Relaxed structures: P4/mmm FeNi(100) on Fm-3m Mg2Sn(110)

4 cells of FeNi(100) on 1 of Mg2Sn(110), with [010] along [1-10]; the film is strained by −4.6% and −4.7% in the plane and +5.1% along its normal. The learned potential PET-MAD placed the film on the substrate, for up to three pairs of terminations. DFT then relaxed up to 6 Å on each side of the interface, with the rest of the substrate held and the rest of the film rigid, and the same atoms of each slab alone.

The interface (20 Fe, 20 Mg, 20 Ni and 10 Sn atoms), relaxed in r2SCAN+rVV10:
70
Lattice="4.7641 0 0 0 6.7374 0 0 0 50.4" pbc="T T F"
Sn 2.385 3.37 7.54
Mg 0.003 1.825 7.825
Mg 0.003 4.908 7.826
Sn 4.763 0 10.036
Mg 2.383 1.732 10.009
Mg 2.385 5.004 10.006
Mg 0 1.684 12.432
Sn 2.382 3.369 12.432
Mg 0 5.053 12.432
Sn 0 0 14.814
Mg 2.382 1.684 14.814
Mg 2.382 5.053 14.814
Mg 0 1.684 17.196
Sn 2.382 3.369 17.196
Mg 0 5.053 17.196
Sn 0 0 19.578
Mg 2.382 1.684 19.578
Mg 2.382 5.053 19.578
Mg 0 1.684 21.96
Sn 2.382 3.369 21.96
Mg 0 5.053 21.96
Sn 0 0 24.342
Mg 2.382 1.684 24.342
Mg 2.382 5.053 24.342
Mg 0.001 1.738 26.674
Mg 0.001 4.995 26.671
Sn 2.383 3.367 26.775
Sn 4.762 6.733 28.912
Mg 2.38 1.748 29.348
Mg 2.38 4.973 29.35
Ni 1.179 3.357 31.133
Ni 3.578 3.357 31.133
Ni 1.198 6.727 31.104
Ni 3.56 6.727 31.104
Fe 4.761 1.671 32.333
Fe 4.761 5.045 32.332
Fe 2.379 1.68 32.354
Fe 2.379 5.035 32.353
Ni 1.184 3.358 33.719
Ni 3.573 3.358 33.719
Ni 1.189 6.726 33.699
Ni 3.568 6.726 33.699
Fe 2.378 1.672 35.013
Fe 4.761 1.667 35.012
Fe 2.378 5.043 35.013
Fe 4.761 5.048 35.012
Ni 1.187 3.357 36.32
Ni 3.57 3.357 36.32
Ni 1.188 6.726 36.322
Ni 3.569 6.726 36.322
Fe 2.378 1.673 37.629
Fe 4.76 1.673 37.629
Fe 2.378 5.042 37.629
Fe 4.76 5.042 37.629
Ni 1.187 3.357 38.942
Ni 3.569 3.357 38.942
Ni 1.187 6.726 38.942
Ni 3.569 6.726 38.942
Fe 2.378 1.673 40.255
Fe 4.76 1.673 40.255
Fe 2.378 5.042 40.255
Fe 4.76 5.042 40.255
Ni 1.187 3.357 41.569
Ni 3.569 3.357 41.569
Ni 1.187 6.726 41.569
Ni 3.569 6.726 41.569
Fe 2.378 1.673 42.882
Fe 4.76 1.673 42.882
Fe 2.378 5.042 42.882
Fe 4.76 5.042 42.882

The slab of Fm-3m Mg2Sn(110) alone (20 Mg and 10 Sn atoms), relaxed in r2SCAN+rVV10:
30
Lattice="4.7641 0 0 0 6.7374 0 0 0 35.84" pbc="T T F"
Sn 2.385 3.37 7.072
Mg 0.003 1.825 7.357
Mg 0.003 4.908 7.358
Mg 2.383 1.732 9.54
Mg 2.385 5.004 9.538
Sn 4.763 0 9.567
Mg 0 1.684 11.963
Sn 2.382 3.369 11.963
Mg 0 5.053 11.963
Sn 0 0 14.345
Mg 2.382 1.684 14.345
Mg 2.382 5.053 14.345
Mg 0 1.684 16.728
Sn 2.382 3.369 16.728
Mg 0 5.053 16.728
Sn 0 0 19.11
Mg 2.382 1.684 19.11
Mg 2.382 5.053 19.11
Mg 0 1.684 21.492
Sn 2.382 3.369 21.492
Mg 0 5.053 21.492
Sn 0 0 23.874
Mg 2.382 1.684 23.874
Mg 2.382 5.053 23.874
Mg 4.762 1.635 26.3
Sn 2.38 3.368 26.298
Mg 4.762 5.101 26.299
Mg 2.379 1.53 28.499
Mg 2.38 5.209 28.496
Sn 4.761 0 28.785

The strained slab of P4/mmm FeNi(100) alone (20 Fe and 20 Ni atoms), relaxed in r2SCAN+rVV10:
40
Lattice="4.7641 0 0 0 6.7374 0 0 0 25.6" pbc="T T F"
Ni 1.188 3.356 6.952
Ni 3.57 3.356 6.952
Ni 1.188 6.725 6.952
Ni 3.57 6.725 6.952
Fe 2.379 1.672 8.164
Fe 4.761 1.672 8.164
Fe 2.379 5.041 8.164
Fe 4.761 5.041 8.164
Ni 1.188 3.356 9.519
Ni 3.57 3.356 9.519
Ni 1.188 6.725 9.519
Ni 3.57 6.725 9.519
Fe 2.379 1.672 10.837
Fe 4.761 1.672 10.837
Fe 2.379 5.041 10.837
Fe 4.761 5.041 10.837
Ni 1.188 3.356 12.145
Ni 3.57 3.356 12.145
Ni 1.188 6.725 12.145
Ni 3.57 6.725 12.145
Fe 2.378 1.672 13.457
Fe 4.761 1.672 13.457
Fe 2.378 5.041 13.457
Fe 4.761 5.041 13.457
Ni 1.187 3.356 14.77
Ni 3.57 3.356 14.77
Ni 1.187 6.725 14.77
Ni 3.57 6.725 14.77
Fe 2.378 1.672 16.083
Fe 4.761 1.672 16.083
Fe 2.378 5.041 16.083
Fe 4.761 5.041 16.083
Ni 1.187 3.356 17.396
Ni 3.57 3.356 17.396
Ni 1.187 6.725 17.396
Ni 3.57 6.725 17.396
Fe 2.378 1.672 18.71
Fe 4.761 1.672 18.71
Fe 2.378 5.041 18.71
Fe 4.761 5.041 18.71

The interface (20 Fe, 20 Mg, 20 Ni and 10 Sn atoms), relaxed in r2SCAN+rVV10:
70
Lattice="4.7641 0 0 0 6.7374 0 0 0 50.4" pbc="T T F"
Sn 2.385 3.37 7.386
Mg 0.003 1.825 7.671
Mg 0.003 4.908 7.672
Sn 4.763 0 9.881
Mg 2.383 1.732 9.854
Mg 2.385 5.004 9.851
Mg 0 1.684 12.277
Sn 2.382 3.369 12.277
Mg 0 5.053 12.277
Sn 0 0 14.659
Mg 2.382 1.684 14.659
Mg 2.382 5.053 14.659
Mg 0 1.684 17.041
Sn 2.382 3.369 17.041
Mg 0 5.053 17.041
Sn 0 0 19.423
Mg 2.382 1.684 19.423
Mg 2.382 5.053 19.423
Mg 0 1.684 21.805
Sn 2.382 3.369 21.805
Mg 0 5.053 21.805
Sn 0 0 24.187
Mg 2.382 1.684 24.187
Mg 2.382 5.053 24.187
Mg 4.763 1.722 26.562
Sn 2.382 3.373 26.618
Mg 0 5.025 26.566
Sn 4.761 0.009 28.841
Mg 2.38 1.783 29.173
Mg 2.379 4.984 29.165
Fe 1.173 0.023 31.22
Fe 3.584 0.023 31.22
Fe 1.21 3.395 31.259
Fe 3.547 3.395 31.259
Ni 2.378 1.71 32.516
Ni 4.76 1.722 32.535
Ni 2.378 5.079 32.519
Ni 4.76 5.067 32.538
Fe 1.187 0.027 33.825
Fe 3.569 0.027 33.825
Fe 1.183 3.394 33.854
Fe 3.573 3.394 33.854
Ni 2.378 1.706 35.155
Ni 4.76 1.704 35.162
Ni 2.378 5.084 35.154
Ni 4.76 5.086 35.162
Fe 1.187 0.027 36.466
Fe 3.569 0.027 36.466
Fe 1.187 3.396 36.467
Fe 3.569 3.396 36.467
Ni 2.377 1.711 37.774
Ni 4.76 1.711 37.774
Ni 2.377 5.08 37.774
Ni 4.76 5.08 37.774
Fe 1.187 0.027 39.087
Fe 3.569 0.027 39.087
Fe 1.187 3.396 39.087
Fe 3.569 3.396 39.087
Ni 2.377 1.711 40.401
Ni 4.76 1.711 40.401
Ni 2.377 5.08 40.401
Ni 4.76 5.08 40.401
Fe 1.187 0.027 41.714
Fe 3.569 0.027 41.714
Fe 1.187 3.396 41.714
Fe 3.569 3.396 41.714
Ni 2.377 1.711 43.027
Ni 4.76 1.711 43.027
Ni 2.377 5.08 43.027
Ni 4.76 5.08 43.027

The strained slab of P4/mmm FeNi(100) alone (20 Fe and 20 Ni atoms), relaxed in r2SCAN+rVV10:
40
Lattice="4.7641 0 0 0 6.7374 0 0 0 25.6" pbc="T T F"
Fe 1.183 0.041 6.995
Fe 3.565 0.041 6.995
Fe 1.183 3.409 6.995
Fe 3.565 3.409 6.995
Ni 2.374 1.725 8.193
Ni 4.756 1.725 8.193
Ni 2.374 5.094 8.193
Ni 4.756 5.094 8.193
Fe 1.183 0.041 9.524
Fe 3.565 0.041 9.524
Fe 1.183 3.409 9.524
Fe 3.565 3.409 9.524
Ni 2.374 1.725 10.839
Ni 4.756 1.725 10.839
Ni 2.374 5.094 10.839
Ni 4.756 5.094 10.839
Fe 1.183 0.04 12.143
Fe 3.565 0.04 12.143
Fe 1.183 3.409 12.143
Fe 3.565 3.409 12.143
Ni 2.373 1.725 13.457
Ni 4.756 1.725 13.457
Ni 2.373 5.094 13.457
Ni 4.756 5.094 13.457
Fe 1.183 0.04 14.77
Fe 3.565 0.04 14.77
Fe 1.183 3.409 14.77
Fe 3.565 3.409 14.77
Ni 2.373 1.725 16.083
Ni 4.756 1.725 16.083
Ni 2.373 5.094 16.083
Ni 4.756 5.094 16.083
Fe 1.183 0.04 17.396
Fe 3.565 0.04 17.396
Fe 1.183 3.409 17.396
Fe 3.565 3.409 17.396
Ni 2.373 1.725 18.71
Ni 4.756 1.725 18.71
Ni 2.373 5.094 18.71
Ni 4.756 5.094 18.71
